Relaxed structures: C2/c LaNbO4(110) on P-3m1 SrZn2P2(10-11)

3 cells of LaNbO4(110) on 3 of SrZn2P2(10-11), with [1-1-2] along [1-10-1]; the film is strained by +2.0% and −4.6% in the plane and +1.1% along its normal. The learned potential PET-MAD placed the film on the substrate, for up to three pairs of terminations. DFT then relaxed up to 6 Å on each side of the interface, with the rest of the substrate held and the rest of the film rigid, and the same atoms of each slab alone.

The interface (24 La, 24 Nb, 96 O, 42 P, 21 Sr and 42 Zn atoms), relaxed in r2SCAN+rVV10:
249
Lattice="-6.1021 -7.9074 0 6.1021 -7.9074 0 0 0 56" pbc="T T F"
Zn -0.001 -12.853 7.509
Zn -2.035 -4.946 7.509
Zn 2.033 -4.946 7.509
P -2.035 -11.692 7.69
P 2.033 -11.692 7.69
P -0.001 -3.785 7.69
Sr -4.072 -9.452 7.84
Sr -0.004 -9.452 7.84
Sr 4.064 -9.452 7.84
P -0.004 -15.12 8.053
P -2.038 -7.213 8.053
P 2.03 -7.213 8.053
Zn -4.071 -6.171 8.937
Zn -0.003 -6.171 8.937
Zn 4.065 -6.171 8.937
Zn -2.033 -11.28 10.121
Zn 2.035 -11.28 10.121
Zn 0.001 -3.373 10.121
P -4.069 -10.125 10.842
P -0.001 -10.125 10.842
P 4.067 -10.125 10.842
Sr -0.003 -15.773 11.063
Sr -2.037 -7.866 11.063
Sr 2.031 -7.866 11.063
P -4.071 -5.596 11.272
P -0.003 -5.596 11.272
P 4.065 -5.596 11.272
Zn 0 -12.365 11.981
Zn -2.034 -4.458 11.981
Zn 2.034 -4.458 11.981
Zn -4.068 -9.669 13.262
Zn 0 -9.669 13.262
Zn 4.068 -9.669 13.262
P -2.034 -8.549 14.016
P 2.034 -8.549 14.016
P 0 -0.641 14.016
Sr -4.068 -6.279 14.198
Sr 0 -6.279 14.198
Sr 4.068 -6.279 14.198
P 0 -11.916 14.38
P -2.034 -4.009 14.38
P 2.034 -4.009 14.38
Zn -2.034 -10.796 15.135
Zn 2.034 -10.796 15.135
Zn 0 -2.888 15.135
Zn -2.034 -8.099 16.416
Zn 2.034 -8.099 16.416
Zn 0 -0.192 16.416
P -4.068 -6.979 17.17
P 0 -6.979 17.17
P 4.068 -6.979 17.17
Sr 0 -12.616 17.352
Sr -2.034 -4.709 17.352
Sr 2.034 -4.709 17.352
P -2.034 -10.346 17.535
P 2.034 -10.346 17.535
P 0 -2.439 17.535
Zn -4.068 -9.226 18.289
Zn 0 -9.226 18.289
Zn 4.068 -9.226 18.289
Zn -4.068 -6.53 19.57
Zn 0 -6.53 19.57
Zn 4.068 -6.53 19.57
P 0 -13.317 20.324
P -2.034 -5.409 20.324
P 2.034 -5.409 20.324
Sr -2.034 -11.047 20.506
Sr 2.034 -11.047 20.506
Sr 0 -3.139 20.506
P -4.068 -8.777 20.688
P 0 -8.777 20.688
P 4.068 -8.777 20.688
Zn 0 -15.564 21.443
Zn -2.034 -7.656 21.443
Zn 2.034 -7.656 21.443
Zn 0.001 -12.906 22.716
Zn -2.029 -4.951 22.727
Zn 2.036 -5.013 22.723
P -2.044 -11.782 23.426
P 2.029 -11.705 23.436
P 0.025 -3.843 23.459
Sr -0.003 -9.464 23.652
Sr -4.082 -9.445 23.661
Sr 4.094 -9.441 23.696
P 0.007 -15.127 23.844
P -2.027 -7.201 23.831
P 2.043 -7.257 23.886
Zn -4.101 -6.092 24.505
Zn 4.081 -6.165 24.574
Zn 0.053 -6.118 24.586
Zn -2.066 -11.255 25.705
Zn 1.967 -11.213 25.785
Zn 0.119 -3.292 25.788
P -3.975 -10.249 26.698
P -0.147 -10.207 26.692
P 4.144 -10.199 26.667
Zn -1.977 -4.624 26.689
Sr -2.119 -7.749 26.789
P -4.074 -5.614 26.893
P 4.085 -5.859 26.975
P 0.027 -5.751 26.987
Zn -0.035 -12.498 27.21
Sr 1.959 -8.188 27.284
Zn 2.04 -4.611 27.482
Sr -5.855 -8.209 27.965
O -3.534 -7.941 29.239
La -2.206 -9.963 29.379
O 2.088 -9.774 29.414
O 2.238 -4.468 29.562
La -2.207 -3.474 29.604
O 0.432 -14.145 29.668
La 4.135 -6.068 29.921
O -0.34 -8.466 30.068
O 4.941 -8.291 30.107
O -0.019 -2.628 30.12
O -0.765 -11.535 30.331
O -0.493 -5.22 30.53
Nb -4.176 -6.772 30.587
Nb 1.252 -8.957 30.838
O -3.365 -5.088 30.939
O 2.362 -7.447 30.98
Nb 1.195 -3.782 30.979
O -3.44 -10.459 31.253
O 3.8 -10.28 31.725
O -2.404 -7.5 31.72
Nb -0.834 -1.172 31.777
Nb -0.905 -6.397 31.939
O -2.101 -13.067 32.033
O -5.079 -7.745 31.98
Nb -0.791 -11.745 32.186
O 0.959 -10.255 32.276
O 1.13 -4.92 32.528
O 0.343 -7.602 32.729
O 0.417 -2.381 32.7
O 0.511 -12.838 32.965
O 4.651 -7.894 33.083
La 2.635 -11.805 33.271
O -1.523 -10.453 33.311
La -3.518 -9.166 33.278
La 2.581 -6.597 33.341
O -1.505 -5.27 33.274
La 0.05 -14.531 34.614
La 0.048 -9.226 34.632
La 0.073 -3.962 34.612
O -1.928 -13.143 34.682
O -1.928 -7.871 34.682
O -1.928 -2.6 34.682
O 2.25 -8.225 35.156
O -3.852 -5.589 35.156
O 2.25 -2.954 35.156
O 1.619 -10.895 35.47
O -4.482 -8.26 35.47
O 1.619 -5.624 35.47
Nb -2.557 -11.988 35.989
Nb 3.545 -9.353 35.989
Nb -2.557 -6.717 35.989
O -1.194 -10.76 36.208
O 4.908 -8.125 36.208
O -1.194 -5.489 36.208
O 0.066 -13.273 36.781
O 0.066 -8.001 36.781
O 0.066 -2.73 36.781
Nb 1.43 -12.041 36.999
Nb -4.672 -9.405 36.999
Nb 1.43 -6.769 36.999
O 3.349 -10.503 37.515
O -2.753 -7.867 37.515
O 3.349 -5.232 37.515
O -3.378 -10.537 37.83
O 2.724 -7.901 37.83
O -3.378 -5.265 37.83
O 0.798 -10.889 38.307
O -5.304 -8.254 38.307
O 0.798 -5.618 38.307
La -1.183 -9.508 38.363
La 4.92 -6.872 38.363
La -1.183 -4.236 38.363
O 0.383 -13.479 39.728
La 2.362 -9.588 39.671
O 0.383 -8.207 39.728
La -3.74 -6.952 39.671
La 2.362 -4.316 39.671
O 0.383 -2.936 39.728
O -1.541 -11.197 40.201
O 4.561 -8.561 40.201
O -1.541 -5.925 40.201
O -2.172 -8.596 40.516
O 3.93 -5.96 40.516
O -2.172 -3.324 40.516
Nb -0.247 -12.324 41.035
Nb -0.247 -7.053 41.035
Nb -0.247 -1.781 41.035
O 1.116 -11.096 41.253
O -4.986 -8.461 41.253
O 1.116 -5.825 41.253
O -3.725 -10.973 41.826
O 2.377 -8.337 41.826
O -3.725 -5.701 41.826
Nb -2.362 -9.741 42.044
Nb 3.74 -7.105 42.044
Nb -2.362 -4.47 42.044
O -0.442 -13.475 42.56
O -0.442 -8.203 42.56
O -0.442 -2.932 42.56
O -1.067 -10.873 42.875
O 5.035 -8.237 42.875
O -1.067 -5.601 42.875
O 3.109 -11.226 43.352
La 1.128 -9.844 43.408
O -2.993 -8.59 43.352
La -4.974 -7.208 43.408
O 3.109 -5.954 43.352
La 1.128 -4.572 43.408
La -1.413 -12.55 44.69
La -1.413 -7.278 44.69
La -1.413 -2.006 44.69
O -3.41 -11.17 44.782
O 2.692 -8.534 44.782
O -3.41 -5.899 44.782
O 0.766 -11.593 45.166
O 0.766 -6.322 45.166
O 0.766 -1.05 45.166
O 0.09 -14.235 45.607
O 0.09 -8.963 45.607
O 0.09 -3.692 45.607
Nb 2.023 -12.671 46.086
Nb -4.079 -10.035 46.086
Nb 2.023 -7.399 46.086
O -2.683 -8.773 46.294
O 3.419 -6.137 46.294
O -2.683 -3.501 46.294
O -1.379 -11.415 46.922
O 4.723 -8.78 46.922
O -1.379 -6.144 46.922
Nb -0.073 -15.317 47.197
Nb -0.072 -10.046 47.197
Nb -0.073 -4.774 47.197
O 1.831 -8.579 47.55
O -4.271 -5.944 47.55
O 1.831 -3.308 47.55
O 1.286 -11.158 47.882
O -4.816 -8.522 47.882
O 1.286 -5.886 47.882
La 3.397 -10.193 48.224
La -2.705 -7.557 48.224
La 3.397 -4.921 48.224
O -0.918 -14.403 48.533
O -0.918 -9.131 48.533
O -0.918 -3.86 48.533

The strained slab of C2/c LaNbO4(110) alone (24 La, 24 Nb and 96 O atoms), relaxed in r2SCAN+rVV10:
144
Lattice="-6.1021 -7.9074 0 6.1021 -7.9074 0 0 0 33.6" pbc="T T F"
O 2.098 -9.963 7.26
O -4.005 -7.327 7.259
O 2.097 -4.692 7.26
La -2.204 -8.896 7.59
La 3.898 -6.26 7.589
La -2.204 -3.623 7.59
O -0.093 -13.204 7.938
O -0.094 -7.932 7.939
O -0.093 -2.661 7.938
O -0.61 -10.522 8.246
O 5.491 -7.887 8.246
O -0.61 -5.25 8.247
Nb 1.266 -9.059 8.615
Nb -4.836 -6.423 8.615
Nb 1.266 -3.788 8.615
O -3.515 -10.334 8.873
O 2.587 -7.697 8.873
O -3.515 -5.062 8.873
O 3.868 -10.287 9.52
O -2.235 -7.651 9.52
O 3.868 -5.015 9.52
Nb -0.806 -11.695 9.718
Nb -0.806 -6.423 9.718
Nb -0.806 -1.151 9.718
O 1.107 -10.154 10.197
O -4.996 -7.518 10.197
O 1.107 -4.882 10.197
O 0.444 -12.796 10.621
O 0.443 -7.524 10.622
O 0.444 -2.253 10.622
O -1.49 -10.559 11.018
O 4.611 -7.923 11.018
O -1.491 -5.287 11.018
La 2.621 -11.824 11.122
La -3.481 -9.188 11.122
La 2.621 -6.553 11.122
La 0.08 -14.522 12.39
La 0.08 -9.251 12.39
La 0.08 -3.979 12.39
O -1.906 -13.148 12.468
O -1.906 -7.876 12.468
O -1.906 -2.605 12.468
O 2.272 -8.23 12.941
O -3.831 -5.594 12.941
O 2.271 -2.959 12.941
O 1.641 -10.9 13.256
O -4.461 -8.265 13.256
O 1.641 -5.629 13.256
Nb -2.536 -11.993 13.775
Nb 3.566 -9.358 13.775
Nb -2.536 -6.722 13.775
O -1.173 -10.765 13.993
O 4.929 -8.13 13.993
O -1.173 -5.494 13.993
O 0.088 -13.278 14.566
O 0.088 -8.006 14.566
O 0.088 -2.735 14.566
Nb 1.451 -12.046 14.784
Nb -4.651 -9.41 14.784
Nb 1.451 -6.774 14.784
O 3.37 -10.508 15.3
O -2.732 -7.872 15.3
O 3.37 -5.237 15.3
O -3.357 -10.541 15.615
O 2.745 -7.906 15.615
O -3.357 -5.27 15.615
O 0.82 -10.895 16.092
La -1.161 -9.513 16.148
O -5.282 -8.259 16.092
La 4.941 -6.877 16.148
O 0.82 -5.623 16.092
La -1.161 -4.241 16.148
O 0.404 -13.484 17.513
La 2.384 -9.593 17.456
O 0.404 -8.212 17.513
La -3.718 -6.957 17.456
La 2.384 -4.321 17.456
O 0.404 -2.941 17.513
O -1.52 -11.202 17.987
O 4.582 -8.566 17.987
O -1.52 -5.93 17.987
O -2.15 -8.601 18.301
O 3.951 -5.965 18.301
O -2.151 -3.329 18.301
Nb -0.225 -12.329 18.82
Nb -0.225 -7.058 18.82
Nb -0.225 -1.786 18.82
O 1.138 -11.101 19.038
O -4.965 -8.466 19.038
O 1.138 -5.83 19.038
O -3.704 -10.978 19.612
O 2.398 -8.342 19.612
O -3.703 -5.706 19.612
Nb -2.34 -9.746 19.83
Nb 3.762 -7.11 19.83
Nb -2.34 -4.475 19.83
O -0.421 -13.48 20.345
O -0.421 -8.208 20.345
O -0.421 -2.937 20.345
O -1.046 -10.877 20.66
O 5.056 -8.242 20.66
O -1.046 -5.606 20.66
O 3.13 -11.231 21.137
O -2.972 -8.595 21.137
O 3.13 -5.959 21.137
La 1.149 -9.849 21.194
La -4.953 -7.213 21.194
La 1.149 -4.577 21.194
La -1.392 -12.555 22.476
La -1.392 -7.283 22.476
La -1.392 -2.011 22.476
O -3.389 -11.175 22.567
O 2.713 -8.539 22.567
O -3.389 -5.904 22.567
O 0.787 -11.598 22.952
O 0.787 -6.327 22.952
O 0.787 -1.055 22.952
O 0.111 -14.24 23.393
O 0.111 -8.968 23.393
O 0.111 -3.697 23.393
Nb 2.044 -12.676 23.871
Nb -4.058 -10.04 23.871
Nb 2.044 -7.404 23.871
O -2.662 -8.778 24.08
O 3.44 -6.142 24.08
O -2.662 -3.506 24.08
O -1.358 -11.42 24.708
O 4.744 -8.785 24.708
O -1.358 -6.149 24.708
Nb -0.051 -15.322 24.982
Nb -0.051 -10.051 24.982
Nb -0.051 -4.779 24.982
O 1.853 -8.584 25.335
O -4.249 -5.949 25.335
O 1.853 -3.313 25.335
O 1.308 -11.163 25.668
O -4.794 -8.527 25.668
O 1.308 -5.891 25.668
La 3.418 -10.198 26.009
La -2.684 -7.562 26.009
La 3.418 -4.926 26.009
O -0.897 -14.408 26.318
O -0.897 -9.136 26.318
O -0.897 -3.865 26.318
